Relaxed surfaces of TlBiTe2 (R-3m)

Miller indices refer to the conventional cell with roughly a = 4.5 Å, c = 23.5 Å. A slab's termination, or an adsorbate's site, needn't be the most stable one. Unless it was free, the lattice is the bulk crystal's, which may come from another functional.

A (0001) slab (4 Bi, 8 Te and 4 Tl atoms), relaxed in r2SCAN+rVV10:
16
Lattice="4.5224 0 0 0 7.833 0 0 0 30.1296" pbc="T T F"
Tl 0 7.83 7.538
Te 0 2.653 9.34
Te 2.261 6.489 9.38
Bi 2.261 1.333 11.006
Bi 0 5.22 11.276
Te 0 0.017 12.899
Te 2.261 3.89 12.937
Tl 2.261 6.598 14.984
Tl 0 2.541 15.145
Te 2.261 1.288 17.231
Te 0 5.248 17.193
Bi 2.261 3.919 18.853
Bi 0 7.806 19.124
Te 0 2.649 20.75
Te 2.261 6.486 20.789
Tl 2.261 1.308 22.591

A (0001) slab (2 Bi, 4 Te and 2 Tl atoms), relaxed in r2SCAN+rVV10 with the first 3 atoms held:
8
Lattice="4.5224 0 0 -2.2612 3.9165 0 0 0 27.9821" pbc="T T F"
Bi 2.261 1.306 11.147
Te 0 0 12.917
Tl 0 2.611 15.065
Tl 0 0 7.327
Te 0 2.611 9.191
Te 2.261 1.306 16.837
Bi 0 0 18.838
Te 0 2.611 20.449

A (10-14) slab (5 Bi, 10 Te and 5 Tl atoms), relaxed in r2SCAN+rVV10:
20
Lattice="4.5224 0 0 0 9.4156 0 0 0 27.7053" pbc="T T F"
Tl 2.261 2.896 7.334
Te 0 5.425 7.27
Te 0 0.379 7.446
Bi 2.261 7.513 7.595
Bi 0 0.495 10.503
Tl 0 5.124 10.521
Te 2.261 7.654 10.547
Te 2.261 2.635 10.68
Te 0 0.337 13.709
Bi 2.261 2.536 13.853
Tl 2.261 7.243 13.853
Te 0 4.735 13.996
Te 2.261 2.436 17.026
Bi 0 4.576 17.202
Te 2.261 6.832 17.158
Tl 0 9.363 17.184
Bi 2.261 6.974 20.11
Te 0 4.692 20.259
Tl 2.261 2.176 20.372
Te 0 9.062 20.435

A (10-17) slab (12 Bi, 24 Te and 12 Tl atoms), relaxed in r2SCAN+rVV10:
48
Lattice="9.0448 0 0 -2.2612 12.0373 0 0 0 29.755" pbc="T T F"
Tl 6.786 11.861 7.447
Te 0.006 9.675 8.079
Te 4.517 9.675 8.075
Bi 2.262 7.42 8.828
Bi 6.784 7.657 8.751
Te -0.001 5.384 8.963
Te 4.52 5.388 8.97
Tl 2.263 3.138 9.729
Tl 6.785 3.132 9.824
Te 4.523 0.602 10.538
Te 0.002 0.625 10.609
Bi 0.015 10.561 11.011
Bi 4.507 10.569 11
Te 2.262 8.355 11.623
Te 6.78 8.368 11.602
Tl -0.022 5.872 12.239
Tl 4.544 5.864 12.249
Te 2.254 3.5 13.06
Te 6.794 3.507 13.104
Bi 4.533 1.366 13.55
Bi -0.013 1.363 13.703
Te 0.004 11.279 14.128
Te 4.515 11.278 14.126
Tl 2.25 8.907 14.897
Tl 6.795 8.933 14.858
Te -0.004 6.561 15.627
Te 4.53 6.562 15.629
Bi 2.274 4.439 16.052
Bi 6.773 4.437 16.205
Te 0.007 2.303 16.695
Te 4.512 2.295 16.651
Tl 0.022 11.968 17.516
Tl 4.501 11.976 17.506
Te 6.783 9.486 18.132
Te 2.265 9.472 18.153
Bi -0.015 7.279 18.744
Bi 4.538 7.271 18.755
Te 2.259 5.178 19.146
Te 6.783 5.201 19.217
Tl 4.521 2.671 19.931
Tl -0.002 2.664 20.026
Te 2.262 0.418 20.792
Te 6.786 0.415 20.785
Bi 6.783 10.42 20.927
Bi 2.261 10.183 21.004
Te -0.006 8.165 21.676
Te 4.528 8.165 21.68
Tl 2.259 5.98 22.308

A (21-34) slab (8 Bi, 16 Te and 8 Tl atoms), relaxed in r2SCAN+rVV10:
32
Lattice="8.2584 0 0 2.4765 11.7061 0 0 0 24.6004" pbc="T T F"
Te 2.86 8.145 7.237
Te 5.304 2.355 7.318
Tl 9.543 11.116 7.349
Bi 4.221 5.254 7.655
Te 1.571 0.529 8.61
Tl 8.076 3.414 8.656
Te 6.596 6.498 8.805
Bi 5.002 9.359 8.894
Bi 4.174 1.675 9.985
Tl 9.556 7.637 9.966
Te 2.851 4.635 10.16
Te 7.88 10.562 10.161
Tl 0.065 0.085 11.465
Te 6.623 2.955 11.583
Bi 5.396 5.741 11.643
Te 4.032 8.733 11.629
Te 2.873 1.151 13.018
Te 7.941 7.079 12.972
Bi 6.577 10.071 12.958
Tl 1.173 4.02 13.135
Te 4.093 5.25 14.439
Te 9.122 11.177 14.441
Bi 5.322 2.431 14.616
Tl 2.417 8.175 14.634
Bi 6.972 6.453 15.707
Te 5.377 9.314 15.796
Tl 1.421 0.692 15.944
Te 7.925 3.577 15.991
Bi 7.752 10.558 16.945
Te 4.193 1.751 17.283
Tl 2.43 4.696 17.251
Te 9.113 7.667 17.364
